Relaxed point defects in SbMg2Cu3O6 (C2/m)

Each is one defect in a periodic cell, named by the atoms that it adds and removes. Nearby atoms may have rearranged, and its site needn't be the most stable one. Unless it was free, the lattice is the bulk crystal's, which may come from another functional.

One Sb vacancy (Cu24Mg16O48Sb7, charge -5), relaxed in r2SCAN:
95
Lattice="-10.697 0 0.024 -5.3485 9.2708 0.012 3.594 0 -11.4733" pbc="T T T"
Mg -4.567 1.465 -11.452
Mg -9.915 7.801 -11.44
O -2.569 1.504 -10.443
O -5.27 3.174 -10.407
O 0.03 3.173 -10.448
O -2.716 4.587 -10.439
O -8.064 4.678 -10.427
O -10.618 6.092 -10.396
O -5.318 6.093 -10.438
O -7.919 7.763 -10.432
O -5.409 9.268 -10.424
O -8.126 1.781 -10.282
O -2.776 7.485 -10.294
O -10.414 9.269 -10.274
Cu 0.048 0 -8.62
Cu -2.714 1.421 -8.619
Cu -8.084 1.613 -8.553
Cu -5.342 3.164 -8.584
Cu 0.091 3.17 -8.617
Cu -8.015 4.555 -8.596
Cu -2.669 4.712 -8.608
Cu -10.693 6.108 -8.572
Cu -5.257 6.095 -8.606
Cu -2.734 7.655 -8.565
Cu -8.065 7.849 -8.608
Cu -10.54 9.27 -8.541
O 0.085 0 -6.773
O -2.71 1.494 -6.757
O -0.019 3.156 -6.759
O -5.282 0 -6.693
O -8.021 1.487 -6.699
O -5.369 3.141 -6.725
O -7.944 4.627 -6.731
O -2.596 4.643 -6.743
O -10.718 6.129 -6.713
O -5.368 6.114 -6.748
O -8.059 7.777 -6.746
O -2.672 7.783 -6.711
Mg -0.876 1.54 -5.759
Sb -3.549 -0.001 -5.726
Sb 1.798 -0.001 -5.739
Mg -6.225 1.541 -5.695
Mg -8.898 3.078 -5.714
Mg -3.55 3.091 -5.727
Sb -6.224 4.635 -5.72
Sb -0.876 4.636 -5.733
Mg -8.899 6.18 -5.716
Mg -3.55 6.193 -5.726
Mg -11.573 7.73 -5.682
Mg -6.225 7.73 -5.748
O -1.818 -0.001 -4.762
O -7.185 0 -4.683
O -9.777 1.487 -4.732
O -4.391 1.493 -4.698
O -1.731 3.142 -4.73
O -7.081 3.156 -4.694
O -9.853 4.628 -4.698
O -4.504 4.643 -4.71
O -12.43 6.114 -4.681
O -7.08 6.129 -4.719
O -9.739 7.777 -4.685
O -4.429 7.783 -4.744
Cu -9.716 1.609 -2.878
Cu -1.758 3.164 -2.871
Cu -7.11 6.108 -2.859
Cu -4.369 7.66 -2.89
Cu -7.257 9.268 -2.89
Cu -7.152 0.001 -2.835
Cu -4.388 1.423 -2.836
Cu -7.187 3.171 -2.836
Cu -9.782 4.561 -2.833
Cu -4.434 4.708 -2.845
Cu -12.538 6.095 -2.823
Cu -9.733 7.846 -2.823
O -4.326 7.487 -1.161
O -7.385 9.267 -1.157
O -9.675 1.78 -1.148
O -4.532 1.504 -1.011
O -7.131 3.173 -1.004
O -1.833 3.175 -1.048
O -4.387 4.588 -1.015
O -9.735 4.679 -1.003
O -12.481 6.093 -0.992
O -7.181 6.092 -1.035
O -9.882 7.762 -0.999
O -12.39 9.269 -1.007
Mg -2.535 1.465 -0.004
Mg -10.697 2.936 0.021
Mg -5.348 3.088 0.011
Sb -8.021 4.632 0.015
Sb -2.674 4.632 0.004
Mg -10.696 6.179 0.022
Mg -5.348 6.331 0.008
Mg -7.884 7.8 0.01
Sb -10.697 9.269 0.021

One Sb vacancy (Cu24Mg16O48Sb7, charge -4, atomic moments summing to 1 μB), relaxed in r2SCAN:
95
Lattice="-10.697 0 0.024 -5.3485 9.2708 0.012 3.594 0 -11.4733" pbc="T T T"
Mg -4.552 1.472 -11.447
Mg -9.901 7.795 -11.436
O 0.039 3.166 -10.451
O -2.577 1.501 -10.444
O -5.271 3.175 -10.407
O -2.714 4.599 -10.44
O -8.062 4.668 -10.427
O -10.619 6.092 -10.395
O -5.311 6.1 -10.438
O -7.927 7.766 -10.431
O -5.409 9.269 -10.42
O -8.114 1.76 -10.293
O -2.766 7.505 -10.303
O -10.436 9.269 -10.283
Cu -5.198 -0.001 -8.562
Cu 0.035 -0.001 -8.615
Cu -2.706 1.425 -8.617
Cu -8.071 1.594 -8.564
Cu -5.333 3.175 -8.583
Cu 0.077 3.174 -8.619
Cu -8.014 4.571 -8.596
Cu -2.667 4.697 -8.608
Cu -10.684 6.096 -8.57
Cu -5.271 6.092 -8.606
Cu -2.723 7.674 -8.574
Cu -8.055 7.845 -8.605
O 0.086 -0.001 -6.769
O -2.709 1.492 -6.758
O -0.018 3.154 -6.763
O -5.281 -0.001 -6.703
O -8.024 1.486 -6.711
O -5.369 3.143 -6.726
O -7.943 4.626 -6.735
O -2.595 4.643 -6.747
O -10.718 6.126 -6.714
O -5.366 6.116 -6.75
O -8.058 7.779 -6.745
O -2.677 7.784 -6.72
Mg -0.877 1.542 -5.757
Sb -8.898 0.001 -5.716
Sb -3.552 0.001 -5.728
Mg -6.223 1.541 -5.698
Mg -8.899 3.08 -5.715
Mg -3.55 3.091 -5.727
Sb -6.224 4.637 -5.721
Sb -0.876 4.632 -5.734
Mg -8.898 6.179 -5.715
Mg -3.551 6.188 -5.727
Mg -11.572 7.729 -5.685
Mg -6.225 7.728 -5.745
O -1.821 -0.001 -4.754
O -7.186 -0.001 -4.685
O -9.772 1.485 -4.721
O -4.392 1.492 -4.696
O -1.731 3.142 -4.726
O -7.082 3.155 -4.694
O -9.854 4.627 -4.695
O -4.506 4.642 -4.706
O -12.43 6.115 -4.682
O -7.08 6.127 -4.715
O -9.739 7.778 -4.685
O -4.424 7.785 -4.734
Cu -9.727 1.592 -2.868
Cu -1.768 3.174 -2.871
Cu -7.119 6.097 -2.859
Cu -4.38 7.678 -2.88
Cu -7.251 9.268 -2.882
Cu -7.137 0 -2.839
Cu -4.398 1.426 -2.837
Cu -7.175 3.175 -2.836
Cu -9.784 4.575 -2.833
Cu -4.436 4.694 -2.845
Cu -12.525 6.092 -2.825
Cu -9.743 7.843 -2.825
O -4.336 7.505 -1.152
O -9.684 1.762 -1.139
O -7.363 9.267 -1.149
O -4.525 1.501 -1.01
O -7.14 3.167 -1.004
O -1.832 3.175 -1.046
O -4.389 4.599 -1.013
O -9.737 4.669 -1.002
O -12.489 6.101 -0.993
O -7.181 6.093 -1.034
O -9.873 7.765 -0.999
O -12.391 9.269 -1.009
Mg -2.55 1.47 -0.009
Mg -10.696 2.954 0.02
Mg -5.348 3.088 0.01
Sb -8.022 4.633 0.016
Sb -2.673 4.635 0.004
Mg -10.697 6.18 0.022
Mg -5.348 6.314 0.009
Mg -7.9 7.796 0.006
Sb -10.696 9.267 0.021

One interstitial O atom (Cu24Mg16O49Sb8, charge -2), loosely relaxed in r2SCAN:
97
Lattice="-10.697 0 0.024 -5.3485 9.2708 0.012 3.594 0 -11.4733" pbc="T T T"
Sb -1.767 0.001 -11.453
Sb 3.583 0.001 -11.463
Mg 0.906 1.551 -11.463
Mg -7.111 3.1 -11.418
Mg -7.111 6.173 -11.418
Mg -9.792 7.722 -11.438
O -2.633 1.498 -10.473
O -5.235 3.12 -10.521
O 0.03 3.163 -10.496
O -8.134 4.637 -10.465
O -2.712 4.636 -10.497
O -10.668 6.109 -10.472
O -5.234 6.153 -10.519
O -2.634 7.776 -10.473
O -5.391 0.014 -10.448
O -7.973 1.489 -10.425
O -7.973 7.785 -10.424
O -5.391 9.259 -10.449
Cu -5.286 0.145 -8.594
Cu -8.009 1.456 -8.578
Cu -2.826 1.517 -8.613
Cu -5.158 2.986 -8.62
Cu 0.1 3.263 -8.63
Cu -8.213 4.631 -8.579
Cu -2.672 4.638 -8.634
Cu -10.607 6.006 -8.606
Cu -5.152 6.279 -8.619
Cu -8.008 7.823 -8.577
Cu -2.825 7.754 -8.613
Cu -5.283 9.129 -8.595
O -6.249 4.634 -8.23
O 0.095 0.018 -6.755
O -2.678 1.462 -6.752
O -0.04 3.141 -6.773
O -2.587 4.635 -6.783
O -2.679 7.808 -6.752
O -8.04 1.485 -6.739
O -5.224 2.924 -6.736
O -8.206 4.635 -6.701
O -10.738 6.128 -6.749
O -5.224 6.345 -6.735
O -8.04 7.786 -6.739
O -10.602 9.251 -6.73
Sb -6.221 4.633 -6.161
Mg -0.872 1.545 -5.769
Sb -0.883 4.634 -5.77
Sb -8.888 0.01 -5.725
Mg -6.202 1.551 -5.692
Mg -8.902 3.102 -5.677
Mg -3.552 3.08 -5.702
Mg -8.902 6.168 -5.677
Mg -3.551 6.189 -5.702
Mg -11.569 7.725 -5.745
Mg -6.202 7.72 -5.693
Sb -8.888 9.262 -5.724
O -7.039 3.197 -4.824
O -4.556 4.635 -4.832
O -7.039 6.073 -4.827
O -7.167 0.003 -4.696
O -4.368 1.435 -4.657
O -9.756 1.495 -4.691
O -1.733 3.145 -4.727
O -12.43 6.124 -4.703
O -9.755 7.775 -4.692
O -4.367 7.835 -4.658
O -7.167 9.267 -4.696
O -9.925 4.635 -4.648
Cu -7.043 3.278 -2.982
Cu -4.558 4.636 -2.985
Cu -7.042 5.993 -2.984
Cu -1.761 0.043 -2.871
Cu -9.859 1.451 -2.857
Cu -1.744 3.148 -2.889
Cu -12.445 6.125 -2.865
Cu -9.859 7.823 -2.857
Cu -4.425 1.407 -2.838
Cu -9.892 4.635 -2.826
Cu -4.423 7.862 -2.839
Cu -12.456 9.226 -2.848
O -1.827 3.13 -1.052
O -7.159 3.17 -1.117
O -4.403 4.636 -1.113
O -7.158 6.102 -1.119
O -1.724 0.014 -1.028
O -9.877 1.482 -1.015
O -4.499 1.477 -1.011
O -9.778 4.638 -0.998
O -12.527 6.144 -1.027
O -9.877 7.791 -1.015
O -4.499 7.796 -1.011
O -12.421 9.258 -1.005
Mg -8.027 1.553 -0.05
Sb -2.7 4.636 -0.059
Mg -8.027 7.718 -0.051
Mg -5.365 3.094 -0.042
Sb -8.022 4.637 -0.045
Mg -5.366 6.179 -0.042

One interstitial Mg atom (Cu24Mg17O48Sb8, charge +2), loosely relaxed in r2SCAN:
97
Lattice="-10.697 0 0.024 -5.3485 9.2708 0.012 3.594 0 -11.4733" pbc="T T T"
Sb -1.757 9.262 -11.459
O -7.957 1.483 -10.41
O -2.612 1.466 -10.413
O 0.079 3.15 -10.426
O -5.293 3.154 -10.422
O -2.725 4.641 -10.426
O -8.041 4.689 -10.393
O -10.621 6.118 -10.414
O -5.352 6.092 -10.405
O -7.903 7.715 -10.399
O -2.62 7.774 -10.428
O -10.735 9.257 -10.405
O -5.39 9.251 -10.415
Mg -7.094 6.147 -9.321
Cu -5.331 0.02 -8.579
Cu -8.016 1.462 -8.571
Cu -2.657 1.507 -8.575
Cu -5.339 3.186 -8.584
Cu 0.025 3.156 -8.589
Cu -2.634 4.633 -8.59
Cu -10.684 6.089 -8.578
Cu -2.684 7.797 -8.589
Cu -8.263 8.191 -8.574
Cu -5.316 9.27 -8.576
Cu -8.215 4.074 -8.542
Cu -4.744 6.115 -8.539
O 0.079 0.01 -6.755
O -0.027 3.148 -6.759
O -5.372 3.162 -6.752
O -7.935 4.635 -6.777
O -2.595 4.637 -6.757
O -5.369 6.134 -6.771
O -8.068 7.832 -6.765
O -2.706 7.795 -6.755
O -5.271 0.027 -6.746
O -8.05 1.49 -6.736
O -2.702 1.51 -6.742
O -10.724 6.127 -6.748
Sb -8.905 0.005 -5.698
Sb -3.56 0.031 -5.705
Mg -6.234 1.557 -5.703
Mg -0.88 1.554 -5.712
Mg -8.903 3.086 -5.684
Mg -3.553 3.107 -5.705
Sb -11.574 4.643 -5.713
Sb -6.224 4.642 -5.725
Mg -8.907 6.195 -5.735
Mg -3.551 6.193 -5.695
Mg -11.577 7.738 -5.714
Mg -6.231 7.743 -5.719
O -7.189 0.003 -4.685
O -1.843 0.008 -4.701
O -9.759 1.487 -4.678
O -4.416 1.508 -4.687
O -7.081 3.167 -4.696
O -1.727 3.17 -4.697
O -9.847 4.645 -4.718
O -4.517 4.651 -4.701
O -12.428 6.132 -4.704
O -7.09 6.13 -4.723
O -9.757 7.798 -4.707
O -4.415 7.792 -4.697
Cu -1.772 0.002 -2.859
Cu -7.11 3.187 -2.852
Cu -1.764 3.207 -2.854
Cu -9.742 4.549 -2.893
Cu -4.466 4.635 -2.856
Cu -12.575 6.084 -2.882
Cu -7.15 6.081 -2.865
Cu -4.46 7.822 -2.855
Cu -9.757 7.901 -2.881
Cu -9.802 1.443 -2.836
Cu -4.46 1.477 -2.845
Cu -12.467 9.256 -2.827
O -1.715 0.005 -1.013
O -9.836 1.47 -0.99
O -4.486 1.494 -0.998
O -7.16 3.128 -1.001
O -1.802 3.176 -0.998
O -9.715 4.565 -1.047
O -4.405 4.628 -1.006
O -12.582 6.121 -1.035
O -7.21 6.11 -1.001
O -9.804 7.836 -1.038
O -4.506 7.778 -1.008
O -12.393 9.232 -0.969
Mg -10.694 6.175 -0.514
Sb -5.331 0.015 0.013
Mg -8.024 1.528 0.016
Mg -2.665 1.545 0.002
Mg -10.689 3.064 0.015
Mg -5.349 3.084 0.009
Sb -8.017 4.603 0.007
Sb -2.697 4.634 0.003
Mg -5.36 6.181 -0.002
Mg -13.393 7.719 0.023
Mg -8.013 7.734 0.009

One interstitial Mg atom (Cu24Mg17O48Sb8, charge +1, atomic moments summing to 0.8 μB), loosely relaxed in r2SCAN:
97
Lattice="-10.697 0 0.024 -5.3485 9.2708 0.012 3.594 0 -11.4733" pbc="T T T"
Sb -1.738 0.006 -11.459
O -7.958 1.479 -10.412
O -2.614 1.473 -10.415
O -5.294 3.14 -10.421
O 0.072 3.141 -10.432
O -2.714 4.635 -10.428
O -8.036 4.687 -10.408
O -10.629 6.122 -10.418
O -5.355 6.095 -10.411
O -7.91 7.705 -10.409
O -2.617 7.772 -10.427
O -10.732 9.256 -10.405
O -5.381 9.255 -10.417
Mg -7.094 6.135 -9.322
Cu -5.332 0.021 -8.579
Cu -8.014 1.467 -8.571
Cu -2.662 1.512 -8.577
Cu 0.024 3.146 -8.594
Cu -5.354 3.163 -8.58
Cu -2.63 4.639 -8.59
Cu -10.687 6.107 -8.581
Cu -2.684 7.792 -8.587
Cu -8.282 8.183 -8.575
Cu -5.306 9.261 -8.575
Cu -8.216 4.037 -8.542
Cu -4.73 6.151 -8.533
O -0.029 3.148 -6.76
O -7.939 4.635 -6.767
O -2.596 4.639 -6.754
O -5.361 6.137 -6.753
O -8.067 7.84 -6.754
O -5.274 0.032 -6.743
O 0.08 0.014 -6.749
O -8.049 1.49 -6.731
O -2.702 1.515 -6.74
O -5.37 3.158 -6.742
O -10.727 6.132 -6.748
O -2.703 7.799 -6.748
Sb -8.905 0.009 -5.695
Sb -3.558 0.032 -5.704
Mg -6.233 1.561 -5.702
Mg -0.879 1.557 -5.715
Mg -8.9 3.093 -5.69
Mg -3.556 3.109 -5.707
Sb -11.573 4.645 -5.716
Sb -6.229 4.649 -5.724
Mg -8.903 6.198 -5.742
Mg -3.554 6.193 -5.697
Mg -11.577 7.741 -5.716
Mg -6.231 7.744 -5.722
O -7.185 0.007 -4.684
O -1.836 0.017 -4.699
O -9.758 1.498 -4.677
O -4.414 1.509 -4.685
O -7.081 3.162 -4.69
O -1.728 3.17 -4.701
O -9.848 4.649 -4.722
O -4.511 4.648 -4.694
O -12.431 6.137 -4.709
O -7.094 6.143 -4.712
O -9.764 7.797 -4.71
O -4.414 7.794 -4.693
Cu -1.775 0.001 -2.858
Cu -1.761 3.196 -2.857
Cu -9.75 4.545 -2.898
Cu -4.464 4.634 -2.853
Cu -12.579 6.097 -2.887
Cu -7.148 6.104 -2.859
Cu -4.454 7.816 -2.852
Cu -9.749 7.886 -2.885
Cu -9.801 1.458 -2.836
Cu -4.457 1.481 -2.844
Cu -7.109 3.177 -2.848
Cu -12.476 9.26 -2.827
O -9.723 4.558 -1.058
O -9.836 1.474 -0.993
O -4.487 1.496 -1
O -7.157 3.124 -1.001
O -1.804 3.16 -1.006
O -4.408 4.625 -1.007
O -12.585 6.128 -1.047
O -7.197 6.116 -1.002
O -9.796 7.826 -1.048
O -4.501 7.773 -1.009
O -12.406 9.239 -0.975
O -7.069 9.269 -1.002
Mg -10.698 6.171 -0.512
Mg -8.024 1.528 0.018
Mg -2.667 1.541 0.003
Mg -10.691 3.066 0.021
Mg -5.349 3.082 0.01
Sb -8.021 4.606 0.012
Sb -2.691 4.633 0.004
Mg -5.358 6.177 0.001
Mg -13.388 7.717 0.025
Mg -8.016 7.727 0.018
Sb -5.35 9.26 0.012

One interstitial Sb atom (Cu24Mg16O48Sb9, charge +3), loosely relaxed in r2SCAN:
97
Lattice="-10.697 0 0.024 -5.3485 9.2708 0.012 3.594 0 -11.4733" pbc="T T T"
O -5.379 0.003 -10.451
O -0.04 0.027 -10.457
O -2.603 1.517 -10.457
O 0.088 3.174 -10.456
O -5.31 6.128 -10.452
O -2.599 7.786 -10.451
O -7.945 1.472 -10.434
O -5.286 3.16 -10.447
O -8.07 4.672 -10.381
O -2.713 4.655 -10.448
O -10.614 6.126 -10.429
O -7.938 7.829 -10.432
Cu -5.325 0.019 -8.617
Cu 0.015 0.029 -8.624
Cu -8.027 1.216 -8.611
Cu -2.679 1.603 -8.625
Cu -5.332 3.154 -8.617
Cu 0.05 3.173 -8.623
Cu -7.886 3.53 -8.611
Cu -2.642 4.653 -8.622
Sb -8.102 5.989 -8.598
Cu -10.751 6.087 -8.591
Cu -5.389 6.089 -8.622
Cu -2.64 7.783 -8.62
Cu -7.864 8.459 -8.595
O -5.281 0.01 -6.783
O -8.079 1.461 -6.785
O -2.724 1.505 -6.792
O -5.409 3.163 -6.786
O -0.037 3.159 -6.792
O -7.957 4.643 -6.828
O -2.606 4.644 -6.795
O -5.427 6.116 -6.787
O -8.068 7.812 -6.773
O -2.721 7.778 -6.79
O -5.293 9.263 -6.779
O -10.723 6.118 -6.75
Mg -0.9 1.545 -5.752
Sb -3.587 0.038 -5.725
Mg -6.259 1.543 -5.74
Mg -8.949 3.061 -5.697
Mg -3.569 3.101 -5.741
Sb -6.227 4.628 -5.706
Sb -0.905 4.627 -5.739
Mg -3.559 6.186 -5.745
Mg -11.606 7.742 -5.724
Mg -6.247 7.742 -5.704
Sb -3.582 9.253 -5.735
Mg -8.968 6.21 -5.539
O -7.213 0.003 -4.724
O -1.869 0.014 -4.73
O -9.787 1.469 -4.716
O -4.442 1.519 -4.73
O -1.754 3.149 -4.732
O -7.126 3.16 -4.738
O -9.879 4.617 -4.707
O -4.517 4.649 -4.732
O -12.437 6.123 -4.711
O -7.113 6.113 -4.724
O -9.797 7.828 -4.702
O -4.432 7.766 -4.73
Cu -7.128 0.006 -2.881
Cu -1.787 0.015 -2.884
Cu -9.811 1.44 -2.873
Cu -4.459 1.497 -2.885
Cu -7.155 3.198 -2.881
Cu -1.766 3.189 -2.885
Cu -9.806 4.583 -2.867
Cu -4.451 4.647 -2.887
Cu -12.498 6.102 -2.866
Cu -7.14 6.088 -2.868
Cu -4.451 7.797 -2.884
Cu -9.801 7.892 -2.868
O -7.049 0.02 -1.037
O -1.704 0.01 -1.041
O -9.83 1.477 -1.03
O -4.475 1.529 -1.04
O -7.17 3.167 -1.032
O -1.79 3.17 -1.03
O -9.739 4.627 -1.026
O -4.399 4.655 -1.041
O -12.505 6.128 -1.007
O -7.187 6.133 -1.024
O -9.815 7.833 -1.035
O -4.484 7.776 -1.04
Mg -10.648 6.219 -0.166
Mg -10.665 3.069 -0.059
Sb -2.692 4.636 -0.06
Sb -5.331 0.046 -0.047
Mg -8.017 1.552 -0.023
Mg -2.658 1.555 -0.029
Mg -5.35 3.112 -0.027
Sb -8.019 4.642 -0.014
Mg -5.362 6.196 -0.037
Mg -8.012 7.749 -0.009
Mg -13.367 7.756 -0.026
Sb -5.334 9.262 -0.031

O in place of one Cu atom (Cu23Mg16O49Sb8, charge -1), loosely relaxed in r2SCAN:
96
Lattice="-10.697 0 0.024 -5.3485 9.2708 0.012 3.594 0 -11.4733" pbc="T T T"
Sb 0.906 4.61 -11.466
Mg -1.771 6.155 -11.452
Mg -4.45 1.525 -11.435
Mg -7.118 3.09 -11.412
Mg -9.784 7.703 -11.439
Sb -7.112 9.254 -11.432
O -0.038 0.003 -10.486
O -8.042 1.443 -10.494
O 0.043 3.13 -10.462
O -2.622 7.755 -10.454
O -2.624 1.474 -10.435
O -5.297 3.142 -10.422
O -8.079 4.626 -10.417
O -2.727 4.615 -10.442
O -10.644 6.101 -10.425
O -5.299 6.104 -10.441
O -7.971 7.759 -10.425
O -10.762 9.242 -10.425
O -8.335 1.179 -9.027
Cu 0.339 0.238 -8.632
Cu -2.643 1.478 -8.591
Cu 0.003 3.144 -8.608
Cu -5.277 3.219 -8.576
Cu -2.657 4.616 -8.594
Cu -8.013 4.706 -8.571
Cu -10.651 6.096 -8.574
Cu -5.324 6.066 -8.596
Cu -8.05 7.781 -8.583
Cu -2.656 7.942 -8.595
Cu -10.689 9.217 -8.579
O -5.262 0.005 -6.75
O 0.114 0.04 -6.766
O -0.02 3.167 -6.759
O -2.585 4.65 -6.751
O -5.359 6.139 -6.756
O -2.695 1.506 -6.748
O -5.356 3.179 -6.737
O -7.93 4.667 -6.729
O -10.705 6.133 -6.728
O -8.045 7.796 -6.741
O -2.68 7.815 -6.743
O -8.034 1.515 -6.61
Mg -6.196 7.767 -5.77
Sb -3.554 0.014 -5.738
Sb -8.873 0.054 -5.707
Mg -6.248 1.557 -5.739
Mg -0.862 1.553 -5.746
Mg -8.882 3.08 -5.721
Mg -3.549 3.109 -5.721
Sb -11.563 4.647 -5.715
Sb -6.211 4.663 -5.718
Mg -8.889 6.196 -5.703
Mg -3.534 6.221 -5.749
Mg -11.575 7.739 -5.71
O -1.835 0.011 -4.728
O -4.408 1.498 -4.711
O -7.05 3.201 -4.67
O -1.728 3.166 -4.71
O -9.85 4.643 -4.686
O -4.49 4.672 -4.701
O -12.417 6.124 -4.681
O -7.057 6.161 -4.7
O -9.744 7.798 -4.687
O -4.397 7.809 -4.713
O -9.802 1.502 -4.633
O -12.502 9.238 -4.633
Cu -4.502 1.44 -2.875
Cu -1.744 3.189 -2.868
Cu -4.451 4.657 -2.861
Cu -7.109 6.102 -2.858
Cu -4.449 7.796 -2.878
Cu -7.118 9.244 -2.882
Cu -9.865 1.48 -2.811
Cu -7.107 3.208 -2.839
Cu -9.812 4.615 -2.844
Cu -12.477 6.078 -2.841
Cu -9.813 7.827 -2.847
Cu -12.449 9.233 -2.811
O -9.883 1.477 -0.965
O -4.541 1.475 -1.035
O -7.191 3.128 -1.001
O -1.82 3.135 -1.024
O -9.756 4.613 -0.998
O -4.404 4.622 -1.018
O -12.53 6.097 -0.995
O -7.182 6.101 -1.014
O -4.493 7.748 -1.032
O -9.867 7.766 -1.004
O -7.074 9.231 -1.047
O -12.43 9.253 -0.972
Mg -2.723 1.526 -0.061
Mg -5.368 3.073 0.009
Sb -8.036 4.621 0.016
Mg -10.712 6.165 0.021
Mg -8.042 7.711 0.019
Sb -5.363 9.211 -0.007

O in place of one Cu atom (Cu23Mg16O49Sb8, charge -3), loosely relaxed in r2SCAN:
96
Lattice="-10.697 0 0.024 -5.3485 9.2708 0.012 3.594 0 -11.4733" pbc="T T T"
Mg 0.94 1.555 -11.451
Mg -1.696 3.099 -11.46
Mg -1.695 6.173 -11.46
Sb -7.081 0.007 -11.428
Mg -7.083 3.112 -11.423
Sb -9.709 4.636 -11.422
Mg -7.083 6.159 -11.424
Mg -9.758 7.716 -11.427
Sb -7.081 9.264 -11.429
O -7.998 4.636 -10.571
O -5.22 3.141 -10.455
O 0.088 3.143 -10.453
O -5.22 6.131 -10.457
O -5.357 0.008 -10.427
O -7.939 1.481 -10.413
O -2.58 1.488 -10.435
O -2.658 4.636 -10.445
O -10.608 6.128 -10.429
O -7.939 7.79 -10.413
O -2.58 7.783 -10.435
O -5.357 9.263 -10.428
Cu 0.044 0.024 -8.586
Cu -8.064 1.423 -8.571
Cu -2.64 1.477 -8.579
Cu -5.106 2.965 -8.622
Cu 0.136 3.214 -8.567
Cu -2.619 4.636 -8.593
Cu -5.107 6.307 -8.622
Cu -8.061 7.85 -8.571
Cu -2.641 7.795 -8.579
Cu -10.653 9.24 -8.562
Cu -10.56 6.056 -8.543
O -9.033 4.634 -8.224
O -5.214 2.888 -6.82
O -8.469 4.637 -6.829
O -2.608 4.636 -6.751
O -5.214 6.385 -6.821
O 0.061 0.037 -6.735
O -8.085 1.474 -6.734
O -2.684 1.456 -6.729
O -0.114 3.098 -6.691
O -10.812 6.173 -6.667
O -8.085 7.798 -6.734
O -2.685 7.815 -6.729
O -10.637 9.234 -6.712
Sb -6.245 4.636 -5.939
Sb 1.777 0.003 -5.727
Mg -0.91 1.544 -5.698
Mg -6.242 1.553 -5.718
Mg -8.957 3.078 -5.677
Mg -3.572 3.086 -5.713
Sb -0.904 4.634 -5.73
Mg -8.957 6.194 -5.677
Mg -3.572 6.185 -5.714
Mg -11.607 7.728 -5.673
Mg -6.241 7.718 -5.717
Sb -8.922 9.269 -5.702
O -1.855 0.003 -4.688
O -9.79 1.467 -4.655
O -4.413 1.46 -4.665
O -7.157 3.06 -4.693
O -1.778 3.152 -4.688
O -4.506 4.636 -4.729
O -12.474 6.119 -4.665
O -7.157 6.212 -4.692
O -9.79 7.803 -4.656
O -4.412 7.811 -4.665
O -12.552 9.269 -4.663
O -9.93 4.636 -4.628
Cu -7.136 3.093 -2.875
Cu -1.82 3.161 -2.863
Cu -4.41 4.637 -2.892
Cu -7.135 6.178 -2.875
Cu -7.122 0.039 -2.836
Cu -4.451 1.437 -2.835
Cu -9.775 1.463 -2.82
Cu -9.806 4.635 -2.818
Cu -12.519 6.111 -2.84
Cu -9.776 7.812 -2.82
Cu -4.45 7.83 -2.835
Cu -7.124 9.234 -2.838
O -7.042 0.005 -0.991
O -9.821 1.492 -0.979
O -4.471 1.469 -0.997
O -7.106 3.148 -1.019
O -1.824 3.098 -1.042
O -9.667 4.636 -1.001
O -4.336 4.636 -1.031
O -7.106 6.123 -1.018
O -12.521 6.174 -1.018
O -9.821 7.779 -0.98
O -4.471 7.803 -0.997
O -7.042 9.267 -0.993
Mg -7.987 1.554 0.011
Sb -7.964 4.635 0.01
Mg -7.986 7.718 0.01

O in place of one Cu atom (Cu23Mg16O49Sb8, charge -2, atomic moments summing to 0.9 μB), loosely relaxed in r2SCAN:
96
Lattice="-10.697 0 0.024 -5.3485 9.2708 0.012 3.594 0 -11.4733" pbc="T T T"
Mg 0.944 1.554 -11.453
Mg -1.69 3.099 -11.454
Mg -1.69 6.172 -11.454
Sb -7.078 0.003 -11.434
Mg -7.081 3.111 -11.426
Sb -9.698 4.636 -11.423
Mg -7.082 6.16 -11.427
Mg -9.753 7.717 -11.429
Sb -7.077 9.269 -11.434
O -7.992 4.635 -10.561
O -5.219 6.127 -10.45
O -5.356 0.007 -10.426
O -7.934 1.476 -10.413
O -2.578 1.49 -10.435
O -5.219 3.144 -10.449
O 0.102 3.148 -10.444
O -2.662 4.636 -10.445
O -10.595 6.123 -10.42
O -7.934 7.796 -10.414
O -2.579 7.781 -10.435
O -5.356 9.264 -10.426
Cu 0.037 0.003 -8.589
Cu -8.051 1.413 -8.572
Cu -2.662 1.468 -8.585
Cu -5.155 3.04 -8.61
Cu 0.174 3.234 -8.568
Cu -2.632 4.636 -8.595
Cu -5.155 6.233 -8.61
Cu -2.666 7.803 -8.585
Cu -8.049 7.858 -8.573
Cu -10.659 9.265 -8.565
Cu -10.523 6.037 -8.544
O -8.932 4.636 -8.16
O -5.288 3.001 -6.792
O -8.324 4.635 -6.789
O -2.617 4.636 -6.75
O -5.289 6.271 -6.793
O 0.053 0.016 -6.74
O -8.089 1.475 -6.732
O -2.708 1.47 -6.736
O -0.094 3.111 -6.698
O -10.792 6.161 -6.674
O -8.088 7.796 -6.732
O -2.709 7.801 -6.736
O -10.644 9.255 -6.716
Sb -6.25 4.636 -5.855
Sb -3.579 0.002 -5.718
Mg -6.252 1.55 -5.722
Mg -0.914 1.545 -5.711
Mg -8.963 3.068 -5.671
Mg -3.575 3.089 -5.719
Sb -0.905 4.635 -5.735
Mg -8.963 6.203 -5.671
Mg -3.576 6.182 -5.72
Mg -11.611 7.726 -5.687
Mg -6.252 7.721 -5.721
Sb -3.58 9.269 -5.717
O -1.862 0.002 -4.694
O -9.793 1.464 -4.659
O -4.426 1.475 -4.68
O -7.142 3.098 -4.706
O -1.782 3.154 -4.697
O -4.536 4.636 -4.728
O -12.479 6.117 -4.673
O -7.142 6.173 -4.706
O -9.792 7.807 -4.66
O -4.427 7.795 -4.68
O -12.559 9.269 -4.67
O -9.917 4.636 -4.642
Cu -7.126 3.129 -2.874
Cu -1.817 3.157 -2.868
Cu -4.43 4.636 -2.881
Cu -7.126 6.141 -2.874
Cu -7.125 0.027 -2.841
Cu -9.784 1.45 -2.822
Cu -4.452 1.448 -2.843
Cu -9.79 4.635 -2.826
Cu -12.515 6.115 -2.844
Cu -9.784 7.824 -2.822
Cu -4.451 7.822 -2.843
Cu -7.126 9.246 -2.841
O -7.039 0.006 -0.998
O -9.817 1.491 -0.983
O -4.467 1.473 -1.003
O -7.104 3.149 -1.021
O -1.819 3.1 -1.047
O -9.664 4.635 -1.009
O -4.33 4.635 -1.026
O -7.104 6.122 -1.021
O -12.516 6.172 -1.023
O -9.818 7.781 -0.983
O -4.468 7.799 -1.003
O -7.039 9.266 -0.998
Mg -7.986 1.554 0.011
Sb -7.966 4.635 0.007
Mg -7.986 7.718 0.01
